Relaxed structures from a DFT study of the etch step (*N)2SiF2 + HF(g) + NH3(g) → (*N)SiF3 + *NH + NH3(g) (HF breaking the Si-N back bond, with NH3 as the proton's relay; once the site has reacted with 1 HF; the site also has a dative bond to *NH2) on β-Si3N4(0001) with 6.0 OH and 6.0 NH per nm²

They can include metastable forms, forms that only their symmetry keeps from distorting, and reference structures, such as a clean host or a free molecule. Many lattices were held, and may come from another functional. Learned potentials proposed many of the starting structures, and made any amorphous part.

A slab (3 F, 37 H, 60 N, 8 O and 45 Si atoms), relaxed in r2SCAN+rVV10 with the first 60 atoms held:
153
Lattice="13.1581 0 0 -6.5791 11.3953 0 0 0 25" pbc="T T F"
H 10.907 0.976 6
H 6.859 1.361 6
H 1.971 1.461 6
H 4.328 4.775 6
H 0.28 5.159 6
H 8.55 5.26 6
H -2.251 8.573 6
H 6.859 8.958 6
H 1.971 9.058 6
H 4.546 1.866 6.36
H -0.657 2.727 6.36
H 9.269 3.005 6.359
H -2.033 5.664 6.36
H 5.922 6.525 6.36
H 2.689 6.803 6.359
H 4.546 9.463 6.36
H -0.657 10.323 6.36
H -3.89 10.602 6.359
N 8.772 0 7.197
Si 10.487 0.212 7.197
Si 7.731 1.379 7.197
Si 1.52 2.207 7.197
N -0.203 2.392 7.197
N 4.609 2.426 7.197
N 8.752 2.779 7.197
N 2.193 3.798 7.197
Si 3.908 4.011 7.197
Si 1.152 5.177 7.197
Si 8.099 6.006 7.197
N -1.97 6.225 7.197
N 6.376 6.191 7.197
N 2.173 6.577 7.197
N -4.386 7.597 7.197
Si -2.672 7.809 7.197
Si 7.731 8.975 7.197
Si 1.52 9.804 7.197
N -0.203 9.989 7.197
N 4.609 10.023 7.197
N -4.406 10.375 7.197
N 4.386 0 8.649
N 10.985 1.02 8.649
N 1.97 1.372 8.649
N 6.783 1.406 8.649
Si 5.059 1.591 8.649
Si -1.152 2.42 8.649
Si 9.251 3.586 8.649
N -2.193 3.799 8.649
N 4.406 4.818 8.649
N 0.203 5.205 8.649
N 8.549 5.171 8.649
Si -1.52 5.389 8.649
Si 5.427 6.218 8.649
Si 2.672 7.384 8.649
N 4.386 7.597 8.649
N -2.173 8.617 8.649
N 1.97 8.969 8.649
N 6.782 9.003 8.649
Si 5.059 9.188 8.649
Si -1.152 10.017 8.649
Si -3.908 11.183 8.649
N 8.769 0.003 10.115
Si 10.488 0.2 10.095
Si 7.739 1.394 10.095
Si 1.499 2.211 10.097
N -0.224 2.401 10.094
N 4.63 2.419 10.092
N 8.764 2.794 10.099
Si 3.915 3.997 10.109
Si 1.161 5.19 10.11
Si 8.083 6.005 10.096
N -1.946 6.207 10.107
N 6.355 6.186 10.1
N 2.185 6.593 10.097
N -4.383 7.589 10.117
Si -2.66 7.791 10.1
Si 7.745 8.982 10.096
Si 1.504 9.811 10.092
N -0.218 9.989 10.098
N 4.617 10.01 10.099
N -4.378 10.369 10.094
N 2.195 3.802 10.17
N 10.978 1 11.548
N 2.007 1.335 11.455
N 6.795 1.43 11.544
Si 5.069 1.573 11.544
N 8.526 5.177 11.546
Si 2.669 7.417 11.549
N 1.949 8.984 11.541
N 6.808 9.024 11.548
Si -1.16 2.406 11.562
Si 9.25 3.609 11.558
N 4.397 4.804 11.575
N 0.241 5.21 11.579
Si -1.489 5.38 11.574
Si 5.413 6.216 11.562
N -2.156 8.584 11.551
Si 5.092 9.194 11.561
Si -1.155 9.988 11.565
Si -3.896 11.176 11.56
N -2.19 3.8 11.658
N 4.39 7.609 11.654
N -2.174 11.376 11.664
H 2.064 1.934 12.273
N -0.175 2.432 12.939
N 4.521 2.43 12.925
N 2.185 6.551 12.945
Si 10.462 0.225 13.001
Si 7.722 1.363 13.005
N 8.752 2.738 12.964
Si 8.129 6.035 13.005
N -2.017 6.241 12.972
N 6.429 6.246 12.951
Si -2.683 7.828 13.025
Si 7.74 8.98 13.023
Si 1.539 9.811 13.01
N -0.161 9.997 12.974
N 4.569 10.051 12.966
N -4.429 10.369 12.973
N 8.762 0.001 13.138
Si 3.962 4.04 13.072
Si 1.152 5.181 13.063
N -4.379 7.613 13.141
H 0.291 1.566 13.182
H 4.107 1.808 13.613
H 9.533 2.647 13.614
N 2.282 3.95 13.573
H -2.491 5.619 13.629
H 2.951 6.487 13.614
H 6.122 6.957 13.617
H 4.115 9.419 13.626
H -0.476 10.706 13.638
H -0.64 2.77 13.771
H -3.776 10.429 13.751
H 8.449 4.239 14.209
H 5.513 5.154 14.172
H -0.612 5.813 14.221
O 10.938 1.11 14.307
O 6.753 1.321 14.321
H 6.034 1.971 14.293
O 4.611 4.825 14.346
O 8.633 5.19 14.309
H 1.869 8.058 14.294
O -2.213 8.672 14.336
O 6.753 8.907 14.323
H -1.293 8.973 14.267
O 2.083 9.004 14.324
H 6.058 9.583 14.28
O 0.163 5.239 14.355
H 10.518 0.847 15.133
Si 2.086 3.423 15.182
F 3.199 2.317 15.454
F 0.738 2.683 15.521
F 2.282 4.533 16.274

A slab (3 F, 37 H, 60 N, 8 O and 45 Si atoms), relaxed in r2SCAN+rVV10 with the first 60 atoms held:
153
Lattice="13.1581 0 0 -6.5791 11.3953 0 0 0 25" pbc="T T F"
H 10.907 0.976 6
H 6.859 1.361 6
H 1.971 1.461 6
H 4.328 4.775 6
H 0.28 5.159 6
H 8.55 5.26 6
H -2.251 8.573 6
H 6.859 8.958 6
H 1.971 9.058 6
H 4.546 1.866 6.36
H -0.657 2.727 6.36
H 9.269 3.005 6.359
H -2.033 5.664 6.36
H 5.922 6.525 6.36
H 2.689 6.803 6.359
H 4.546 9.463 6.36
H -0.657 10.323 6.36
H -3.89 10.602 6.359
N 8.772 0 7.197
Si 10.487 0.212 7.197
Si 7.731 1.379 7.197
Si 1.52 2.207 7.197
N -0.203 2.392 7.197
N 4.609 2.426 7.197
N 8.752 2.779 7.197
N 2.193 3.798 7.197
Si 3.908 4.011 7.197
Si 1.152 5.177 7.197
Si 8.099 6.006 7.197
N -1.97 6.225 7.197
N 6.376 6.191 7.197
N 2.173 6.577 7.197
N -4.386 7.597 7.197
Si -2.672 7.809 7.197
Si 7.731 8.975 7.197
Si 1.52 9.804 7.197
N -0.203 9.989 7.197
N 4.609 10.023 7.197
N -4.406 10.375 7.197
N 4.386 0 8.649
N 10.985 1.02 8.649
N 1.97 1.372 8.649
N 6.783 1.406 8.649
Si 5.059 1.591 8.649
Si -1.152 2.42 8.649
Si 9.251 3.586 8.649
N -2.193 3.799 8.649
N 4.406 4.818 8.649
N 0.203 5.205 8.649
N 8.549 5.171 8.649
Si -1.52 5.389 8.649
Si 5.427 6.218 8.649
Si 2.672 7.384 8.649
N 4.386 7.597 8.649
N -2.173 8.617 8.649
N 1.97 8.969 8.649
N 6.782 9.003 8.649
Si 5.059 9.188 8.649
Si -1.152 10.017 8.649
Si -3.908 11.183 8.649
N 8.752 0.013 10.101
Si 10.468 0.206 10.089
Si 7.732 1.411 10.102
N -0.224 2.396 10.111
N 4.602 2.416 10.092
N 8.759 2.811 10.107
Si 3.901 4.006 10.109
Si 1.159 5.186 10.117
Si 8.09 5.999 10.093
N -1.943 6.212 10.108
N 6.364 6.184 10.093
N 2.178 6.594 10.101
N -4.375 7.578 10.102
Si -2.663 7.794 10.093
Si 7.737 8.946 10.088
Si 1.502 9.821 10.085
N -0.217 9.991 10.089
N 4.619 10.026 10.097
N -4.348 10.311 10.064
Si 1.518 2.171 10.154
N 2.183 3.786 10.166
N 10.85 1.073 11.53
N 1.969 1.277 11.541
N 6.781 1.473 11.547
Si -1.22 2.392 11.519
N 8.575 5.205 11.541
Si 2.671 7.452 11.537
N -2.168 8.612 11.54
N 6.79 8.925 11.525
N 1.931 9.004 11.538
Si -3.83 11.17 11.454
Si 5.062 1.608 11.558
Si 9.243 3.619 11.578
N 4.393 4.83 11.56
N 0.236 5.244 11.598
Si -1.493 5.404 11.583
Si 5.425 6.233 11.557
N 4.383 7.616 11.633
Si 5.076 9.205 11.569
Si -1.135 9.994 11.554
N -2.15 11.386 11.645
N -2.18 3.812 11.698
F 13.08 0.014 12.072
H 0.658 3.068 12.72
N -0.056 2.351 12.901
N 6.453 6.217 12.91
N 4.476 10.057 12.932
Si 10.409 0.243 12.991
Si 1.006 0.784 13.045
Si 7.69 1.404 13.026
N 4.502 2.446 12.959
N 8.723 2.777 12.989
Si 3.929 4.061 13.028
Si 8.132 6.06 12.992
N -2.01 6.273 12.983
N 2.184 6.653 12.975
Si -2.677 7.857 13.017
Si 7.682 8.948 12.999
Si 1.532 9.842 13.014
N -0.173 10.011 12.972
N -4.531 10.483 12.951
N 8.717 0.041 13.138
Si 1.15 5.308 13.089
N -4.368 7.653 13.104
N 2.238 4.023 13.359
H 3.842 1.843 13.454
H -2.507 5.658 13.632
H 2.983 6.554 13.598
H 4.109 9.435 13.649
H -0.478 10.747 13.613
H 9.476 2.705 13.673
H -3.827 10.46 13.695
H -0.532 2.626 13.761
H 5.977 6.361 13.793
H 2.004 3.297 14.027
F 2.132 1.411 14.116
H 5.891 1.932 14.148
H -0.635 5.828 14.236
H -1.33 9.061 14.247
O 10.889 1.165 14.261
O 6.673 1.361 14.3
H 8.408 4.333 14.299
O 4.575 4.895 14.309
O 8.664 5.269 14.32
H 1.863 8.085 14.25
O -2.249 8.747 14.311
O 6.77 8.936 14.336
O 2.039 9.037 14.34
F 0.161 0.268 14.427
O 0.154 5.272 14.374
H 6.361 9.79 14.535
H 11.727 0.86 14.648
H 4.066 4.782 15.118
